Relaxed point defects in HgBe2Te3 (Pmn21)

Each is one defect in a periodic cell, named by the atoms that it adds and removes. Nearby atoms may have rearranged, and its site needn't be the most stable one. Unless it was free, the lattice is the bulk crystal's, which may come from another functional.

As in place of one Te atom (AsBe32Hg16Te47, charge +1), relaxed in r2SCAN+rVV10:
96
Lattice="-8.2863 0 5.9418 8.2863 0 5.9418 0 25.2354 0" pbc="T T T"
Hg 0.007 1.337 0.046
Be -0.003 21.841 0.042
Be -0.003 5.397 0.083
Be -0.003 9.71 0.081
Te -2.038 9.878 1.477
Te 2.032 9.881 1.48
Te -2.073 1.265 1.897
Te 2.08 1.264 1.898
Te -2.046 17.68 1.879
Te 2.051 17.678 1.88
Be -2.107 15.498 2.929
Be 2.104 15.495 2.928
Hg -2.12 7.531 2.965
Hg 2.132 7.53 2.963
Be -1.963 11.843 3.001
Be 1.959 11.846 3.002
Be -2.098 19.834 2.998
Be 2.09 19.833 2.999
Hg -2.068 23.903 2.993
Hg 2.076 23.902 2.993
Be -2.079 3.387 3.05
Be 2.075 3.387 3.051
As -0.002 12.289 4.175
Te -0.001 15.042 4.218
Te -4.151 20.049 4.344
Te -0.004 20.04 4.304
Te 4.145 20.048 4.343
Te -4.15 3.591 4.372
Te -0.001 3.566 4.364
Te 4.148 3.59 4.372
Te -4.088 11.598 4.411
Te 4.086 11.598 4.411
Te -4.125 15.41 4.353
Te 4.121 15.408 4.353
Te 0.003 7.532 4.852
Te -4.136 7.554 4.912
Te 4.144 7.554 4.907
Te -4.142 23.972 4.857
Te 0 23.974 4.856
Te 4.147 23.971 4.855
Be -4.109 13.536 5.909
Be 4.108 13.535 5.911
Hg -4.197 17.737 5.873
Hg 4.21 17.736 5.872
Hg -4.138 1.331 5.971
Hg 0.005 1.33 5.999
Hg 4.15 1.329 5.97
Be -4.151 5.386 6.026
Be -0.002 5.37 5.998
Be 4.148 5.387 6.024
Be -4.176 9.72 6.015
Be 4.168 9.718 6.014
Be -4.147 21.852 5.996
Be -0.003 21.854 5.984
Be 4.141 21.851 5.995
Be -0.003 13.349 6.148
Hg 0.004 18.064 6.178
Be -0.004 9.275 6.435
Te -2.066 5.18 7.338
Te 2.066 5.18 7.337
Te -6.163 13.656 7.272
Te 6.163 13.657 7.275
Te -6.219 21.646 7.313
Te -2.072 21.642 7.308
Te 2.067 21.642 7.308
Te 6.214 21.648 7.314
Te -6.219 5.21 7.366
Te 6.215 5.211 7.367
Te -2.11 9.802 7.42
Te 2.103 9.798 7.421
Te -2.091 13.598 7.417
Te 2.091 13.597 7.414
Te -2.075 1.255 7.845
Te 2.08 1.255 7.843
Te -2.147 17.654 7.814
Te 2.152 17.653 7.812
Be -2.08 19.836 8.945
Be 2.073 19.835 8.944
Hg -2.059 23.892 8.939
Hg 2.068 23.892 8.941
Be -2.068 3.379 8.993
Be 2.065 3.379 8.992
Hg -2.078 7.418 8.972
Hg 2.093 7.414 8.976
Be -2.094 11.676 8.987
Be 2.09 11.676 8.984
Be -2.075 15.507 8.959
Be 2.068 15.506 8.958
Te -0.001 3.588 10.32
Te -0.002 15.439 10.298
Te -0.002 20.035 10.268
Te 0 11.599 10.372
Te 0.001 7.554 10.834
Te 0.002 23.973 10.809
Hg 0.007 17.76 11.847
Be -0.002 13.571 11.857

As in place of one Te atom (AsBe64Hg32Te95, charge -1), relaxed in r2SCAN+rVV10:
192
Lattice="-8.2863 0 11.8836 8.2863 0 11.8836 0 25.2354 0" pbc="T T T"
Be -0.001 13.548 0.021
Hg 0.001 17.759 -0.001
Hg -0.002 1.346 0.053
Be -0.002 5.396 0.051
Be -0.001 9.693 0.054
Be -0.002 21.862 0.073
Hg -2.045 7.463 2.956
Hg 2.045 7.464 2.957
Be -2.073 11.68 2.99
Be 2.07 11.68 2.99
Be -2.072 15.547 3.023
Be 2.071 15.547 3.024
Be -2.07 19.859 3.031
Be 2.068 19.859 3.031
Hg -1.983 23.922 3.049
Hg 1.983 23.922 3.049
Be -1.906 3.429 3.124
Be 1.901 3.429 3.122
As -0.002 3.74 4.25
Te -0.001 11.595 4.42
Te -0.001 15.428 4.396
Te -0.001 20.066 4.367
Te -0.001 7.525 4.864
Te 0 24.056 5
Hg 0.002 1.701 5.728
Be -0.003 5.27 5.861
Hg -4.14 17.758 5.94
Hg 0.001 17.769 5.938
Hg 4.142 17.758 5.942
Hg -4.087 1.361 5.993
Hg 4.084 1.361 5.992
Be -4.144 5.374 5.991
Be 4.138 5.375 5.991
Be -4.141 9.68 5.994
Be -0.001 9.679 5.991
Be 4.138 9.681 5.994
Be -4.143 13.545 5.962
Be -0.001 13.545 5.96
Be 4.141 13.544 5.962
Be -4.141 21.871 6.008
Be -0.001 21.874 6.018
Be 4.138 21.871 6.008
Te -2.063 5.149 7.293
Te 2.059 5.15 7.293
Te -2.078 21.661 7.34
Te 2.076 21.661 7.34
Te -2.072 9.798 7.368
Te 2.069 9.798 7.369
Te -2.071 13.63 7.393
Te 2.07 13.63 7.393
Te -1.964 1.266 7.781
Te 1.962 1.265 7.783
Te -2.071 17.701 7.83
Te 2.071 17.7 7.83
Hg -2.058 7.428 8.883
Hg 2.059 7.429 8.884
Hg -6.209 7.471 8.916
Hg 6.209 7.471 8.915
Be -6.215 11.681 8.932
Be -2.072 11.675 8.933
Be 2.07 11.675 8.933
Be 6.212 11.681 8.931
Hg -2.072 23.944 8.93
Hg 2.072 23.943 8.932
Be -6.216 3.377 8.976
Be -2.073 3.36 8.966
Be 2.068 3.361 8.966
Be 6.211 3.377 8.975
Be -6.215 15.545 8.965
Be -2.071 15.545 8.962
Be 2.07 15.544 8.963
Be 6.213 15.546 8.965
Be -6.216 19.853 8.973
Be -2.075 19.852 8.976
Be 2.074 19.852 8.976
Be 6.214 19.853 8.972
Hg -6.212 23.914 8.953
Hg 6.212 23.914 8.953
Te -4.142 3.569 10.292
Te -0.002 3.587 10.301
Te 4.139 3.569 10.292
Te -4.142 15.425 10.336
Te -0.001 15.423 10.337
Te 4.141 15.425 10.336
Te -4.148 20.058 10.311
Te 0 20.054 10.307
Te 4.147 20.058 10.311
Te -4.143 11.596 10.364
Te 0 11.595 10.367
Te 4.143 11.596 10.363
Te -4.128 7.533 10.788
Te -0.001 7.531 10.792
Te 4.127 7.532 10.789
Te -4.135 23.993 10.808
Te -0.001 23.973 10.802
Te 4.134 23.993 10.808
Hg -0.001 1.333 11.91
Be -4.156 5.384 11.938
Be 4.151 5.383 11.938
Be -4.142 9.681 11.934
Be -0.001 9.678 11.934
Be 4.14 9.681 11.934
Be -4.145 13.547 11.904
Be -0.001 13.546 11.905
Be 4.142 13.546 11.904
Hg -4.144 17.758 11.884
Hg 0.001 17.756 11.883
Hg 4.146 17.759 11.884
Hg -4.192 1.347 11.955
Hg 4.189 1.347 11.954
Be -0.002 5.389 11.951
Be -4.148 21.872 11.957
Be -0.001 21.862 11.956
Be 4.146 21.872 11.957
Te -6.226 5.178 13.265
Te -2.082 5.181 13.274
Te 2.078 5.18 13.276
Te 6.222 5.176 13.265
Te -6.213 9.808 13.304
Te -2.071 9.803 13.309
Te 2.069 9.803 13.309
Te 6.211 9.807 13.304
Te -6.215 13.636 13.335
Te -2.072 13.633 13.335
Te 2.071 13.632 13.335
Te 6.214 13.636 13.335
Te -6.219 21.679 13.284
Te -2.073 21.664 13.278
Te 2.072 21.665 13.277
Te 6.218 21.679 13.284
Te -6.244 1.286 13.828
Te -2.074 1.259 13.77
Te 2.072 1.259 13.77
Te 6.24 1.286 13.828
Te -6.215 17.704 13.774
Te -2.071 17.697 13.771
Te 2.071 17.698 13.771
Te 6.215 17.704 13.773
Be -2.098 3.377 14.93
Be 2.093 3.376 14.93
Hg -2.089 7.467 14.863
Hg 2.09 7.467 14.863
Be -2.074 11.679 14.876
Be 2.072 11.679 14.876
Be -2.073 15.544 14.907
Be 2.071 15.544 14.907
Be -2.074 19.85 14.914
Be 2.072 19.85 14.914
Hg -2.098 23.915 14.905
Hg 2.098 23.916 14.905
Te -4.186 3.586 16.222
Te -0.002 3.58 16.23
Te 4.182 3.586 16.222
Te -4.144 20.056 16.247
Te 0 20.054 16.247
Te 4.143 20.056 16.247
Te -4.144 11.595 16.306
Te 0 11.595 16.305
Te 4.144 11.595 16.306
Te -4.143 15.423 16.28
Te -0.001 15.423 16.278
Te 4.142 15.424 16.279
Te -4.161 7.534 16.735
Te 0 7.535 16.733
Te 4.16 7.534 16.736
Te -4.17 23.991 16.749
Te -0.001 23.979 16.739
Te 4.17 23.991 16.749
Be -0.001 13.545 17.846
Hg 0.001 17.756 17.826
Hg -0.002 1.339 17.857
Be -0.002 5.385 17.878
Be -0.001 9.683 17.878
Be -0.001 21.864 17.895
Te -2.073 5.182 19.208
Te 2.069 5.182 19.211
Te -2.073 9.805 19.248
Te 2.071 9.805 19.248
Te -2.073 21.663 19.214
Te 2.072 21.663 19.215
Te -2.072 13.636 19.276
Te 2.072 13.635 19.275
Te -2.093 1.26 19.699
Te 2.088 1.26 19.698
Te -2.073 17.701 19.713
Te 2.074 17.7 19.714
Te -0.002 3.579 22.173
Te -0.001 11.601 22.244
Te -0.001 15.425 22.22
Te 0 20.057 22.188
Te -0.001 7.546 22.677
Te -0.001 23.986 22.695
